Relaxed surfaces of ORb2 (Fm-3m)

Miller indices refer to the conventional cell with roughly a = 6.8 Å. A slab's termination, or an adsorbate's site, needn't be the most stable one. Unless it was free, the lattice is the bulk crystal's, which may come from another functional.

A (111) slab (4 O and 8 Rb atoms), relaxed in r2SCAN:
12
Lattice="4.7722 0 0 -2.3861 4.1328 0 0 0 29.5376" pbc="T T F"
Rb 2.386 1.378 7.85
O 0 0 8.94
Rb 0 2.755 9.887
Rb 0 0 11.845
O 0 2.755 12.82
Rb 2.386 1.378 13.795
Rb 0 2.755 15.743
O 2.386 1.378 16.718
Rb 0 0 17.692
Rb 2.386 1.378 19.651
O 0 0 20.598
Rb 0 2.755 21.688

A (331) slab (10 O and 20 Rb atoms), relaxed in r2SCAN:
30
Lattice="4.7722 0 0 2.3861 10.4007 0 0 0 30.6088" pbc="T T F"
Rb 2.386 2.019 7.94
Rb 4.772 9.146 8.492
O 4.772 0.316 8.579
Rb 4.772 5.443 9.366
O 2.386 3.927 9.974
Rb 4.772 2.271 10.43
Rb 2.386 9.327 10.958
O 4.772 7.669 11.153
Rb 2.386 6.095 11.735
Rb 2.386 2.809 12.683
O 4.772 1.106 13.051
Rb 4.772 9.861 13.284
Rb 4.772 6.562 14.112
O 2.386 4.979 14.596
Rb 4.772 3.306 14.98
Rb 2.386 10.379 15.629
O 4.772 8.707 16.013
Rb 2.386 7.123 16.497
Rb 2.386 3.824 17.325
O 4.772 2.178 17.558
Rb 2.386 0.476 17.926
Rb 4.772 7.591 18.874
O 2.386 6.016 19.456
Rb 4.772 4.358 19.65
Rb 4.772 1.013 20.179
O 4.772 9.758 20.635
Rb 2.386 8.242 21.243
O 4.772 2.968 22.03
Rb 2.386 4.539 22.117
Rb 2.386 1.265 22.669

A (110) slab (14 O and 28 Rb atoms), relaxed in r2SCAN with the first 24 atoms held:
42
Lattice="4.7722 0 0 0 13.4977 0 0 0 32.6026" pbc="T T F"
O 0 0 12.722
Rb 2.386 1.687 12.722
Rb 2.386 5.062 12.722
O 0 6.749 12.722
Rb 2.386 8.436 12.722
Rb 2.386 11.811 12.722
Rb 0 1.687 15.108
O 2.386 3.374 15.108
Rb 0 5.062 15.108
Rb 0 8.436 15.108
O 2.386 10.123 15.108
Rb 0 11.811 15.108
O 0 0 17.494
Rb 2.386 1.687 17.494
Rb 2.386 5.062 17.494
O 0 6.749 17.494
Rb 2.386 8.436 17.494
Rb 2.386 11.811 17.494
Rb 0 1.687 19.88
O 2.386 3.374 19.88
Rb 0 5.062 19.88
Rb 0 8.436 19.88
O 2.386 10.123 19.88
Rb 0 11.811 19.88
Rb 2.386 1.695 7.949
Rb 2.386 11.802 7.949
O 0 -0.001 8.275
Rb 0 4.924 10.23
Rb 0 8.573 10.231
Rb 0 1.657 10.413
O 2.386 3.371 10.382
O 2.386 10.125 10.384
Rb 0 11.84 10.413
O 0 0.003 22.22
Rb 2.386 1.718 22.19
Rb 2.386 5.032 22.189
O 0 6.747 22.219
Rb 2.386 8.3 22.371
Rb 2.386 11.948 22.372
O 2.386 3.375 24.327
Rb 0 1.679 24.654
Rb 0 5.07 24.654

A (211) slab (20 O and 40 Rb atoms), relaxed in r2SCAN:
60
Lattice="9.5443 0 0 4.7722 11.6894 0 0 0 29.6761" pbc="T T F"
Rb 11.93 9.671 7.791
Rb 7.158 3.245 7.887
O 7.158 0.495 8.41
Rb 4.978 6.775 9.112
Rb 9.339 6.775 9.112
Rb 4.753 1.325 9.239
Rb 9.564 1.325 9.239
O 4.983 4.049 9.542
O 9.334 4.049 9.542
Rb 2.386 4.847 10.121
O 11.93 7.956 10.093
Rb 7.158 10.579 10.63
O 7.158 7.82 10.756
Rb 11.93 10.959 10.817
Rb 7.158 4.888 10.93
Rb 4.653 8.713 11.895
Rb 9.664 8.713 11.895
O 4.885 11.67 11.956
O 9.432 11.67 11.956
Rb 4.697 3.051 12.176
Rb 9.62 3.051 12.176
Rb 2.386 0.955 13.333
Rb 7.158 1.107 13.523
Rb 11.93 6.677 13.456
Rb 7.158 6.896 13.477
O 2.386 3.912 13.594
O 7.158 3.936 13.649
Rb 4.819 10.671 14.679
Rb 9.497 10.671 14.679
O 4.698 7.793 14.838
O 9.619 7.793 14.838
Rb 4.819 4.915 14.997
Rb 9.497 4.915 14.997
O 7.158 11.65 16.028
O 11.93 11.674 16.082
Rb 2.386 2.789 16.153
Rb 7.158 8.69 16.199
Rb 11.93 8.909 16.22
Rb 7.158 2.941 16.343
Rb 4.847 0.846 17.5
Rb 9.469 0.846 17.5
O 4.885 3.916 17.72
O 9.432 3.916 17.72
Rb 4.653 6.873 17.781
Rb 9.664 6.873 17.781
Rb 7.158 10.698 18.746
Rb 2.386 4.626 18.859
O 7.158 7.765 18.92
Rb 7.158 5.007 19.046
O 11.93 7.63 19.583
Rb 11.93 10.739 19.555
O 4.983 11.537 20.134
O 9.334 11.537 20.134
Rb 4.792 2.572 20.437
Rb 9.525 2.572 20.437
Rb 4.978 8.81 20.564
Rb 9.339 8.81 20.564
O 2.386 3.402 21.266
Rb 2.386 0.651 21.789
Rb 11.93 5.915 21.885
